Relaxed crystal structures

Nb2PtTe6 (C2/m), relaxed in vdW-DF-cx:
{"group": "C2/m", "cell": {"a": 13.558, "b": 3.517, "c": 11.119, "beta": 117.65}, "sites": [["Pt", "2a", 0, 0, 0], ["Nb", "4i", 0.3326, 0, 0.7204], ["Te", "4i", 0.0073, 0, 0.766], ["Te", "4i", 0.219, 0, 0.1208], ["Te", "4i", 0.3379, 0, 0.459]]}

Nb2PtTe6 (C2/m), relaxed in vdW-DF-cx:
{"group": "C2/m", "cell": {"a": 20.365, "b": 3.67, "c": 9.105, "beta": 137.36}, "sites": [["Pt", "2a", 0, 0, 0], ["Nb", "4i", 0.3061, 0, -0.0132], ["Te", "4i", 0.9623, 0, 0.2291], ["Te", "4i", 0.3312, 0, 0.3313], ["Te", "4i", 0.6432, 0, 0.2334]]}

Nb2PtTe6 (P-31m), relaxed in vdW-DF-cx:
{"group": "P-31m", "cell": {"a": 6.449, "c": 6.674}, "sites": [["Pt", "1a", 0, 0, 0], ["Nb", "2c", "1/3", "2/3", 0], ["Te", "6k", 0.3265, 0, 0.2626]]}

NbTe2 (C2/m), relaxed in vdW-DF-cx:
{"group": "C2/m", "cell": {"a": 14.554, "b": 3.617, "c": 9.298, "beta": 110.13}, "sites": [["Nb", "2a", 0, 0, 0], ["Nb", "4i", 0.3631, 0, 0.7121], ["Te", "4i", 0.0009, 0, 0.3098], ["Te", "4i", 0.2975, 0, 0.3805], ["Te", "4i", 0.3491, 0, 0.9913]]}

NbTe3 (Cmcm), relaxed in vdW-DF-cx:
{"group": "Cmcm", "cell": {"a": 3.58, "b": 13.22, "c": 8.691}, "sites": [["Nb", "4c", 0, 0.2345, 0.25], ["Te", "4c", 0, 0.5722, 0.25], ["Te", "8f", 0, 0.1473, 0.5641]]}

NbTe3 (P21/m), relaxed in vdW-DF-cx:
{"group": "P2_1/m", "cell": {"a": 5.918, "b": 3.644, "c": 9.898, "beta": 98.03}, "sites": [["Nb", "2e", 0.2967, 0.25, 0.6715], ["Te", "2e", 0.7606, 0.25, 0.5516], ["Te", "2e", 0.4213, 0.25, 0.1613], ["Te", "2e", 0.91, 0.25, 0.1618]]}

NbTe3 (Cmcm), relaxed in r2SCAN+rVV10:
{"group": "Cmcm", "cell": {"a": 3.642, "b": 13.566, "c": 8.719}, "sites": [["Nb", "4c", 0, 0.2381, 0.25], ["Te", "4c", 0, 0.581, 0.25], ["Te", "8f", 0, 0.1489, 0.565]]}

Nb2PdTe6 (C2/m), relaxed in vdW-DF-cx:
{"group": "C2/m", "cell": {"a": 13.53, "b": 3.512, "c": 11.098, "beta": 117.27}, "sites": [["Pd", "2a", 0, 0, 0], ["Nb", "4i", 0.3322, 0, 0.7199], ["Te", "4i", -0.0071, 0, 0.2349], ["Te", "4i", 0.2184, 0, 0.1201], ["Te", "4i", 0.3385, 0, 0.4585]]}

NbPd2Te3 (P21/m), relaxed in vdW-DF-cx:
{"group": "P2_1/m", "cell": {"a": 7.61, "b": 3.715, "c": 10.342, "beta": 103.59}, "sites": [["Pd", "2e", 0.0611, 0.25, 0.4255], ["Pd", "2e", 0.6098, 0.25, 0.0882], ["Nb", "2e", 0.2115, 0.25, 0.7049], ["Te", "2e", 0.5776, 0.25, 0.8179], ["Te", "2e", 0.6901, 0.25, 0.4785], ["Te", "2e", 0.9683, 0.25, 0.1606]]}

Nb2PdTe6 (C2/m), relaxed in vdW-DF-cx:
{"group": "C2/m", "cell": {"a": 20.564, "b": 3.631, "c": 9.07, "beta": 137.49}, "sites": [["Pd", "2a", 0, 0, 0], ["Nb", "4i", 0.3061, 0, -0.0129], ["Te", "4i", 0.9614, 0, 0.2278], ["Te", "4i", 0.332, 0, 0.3339], ["Te", "4i", 0.645, 0, 0.2356]]}
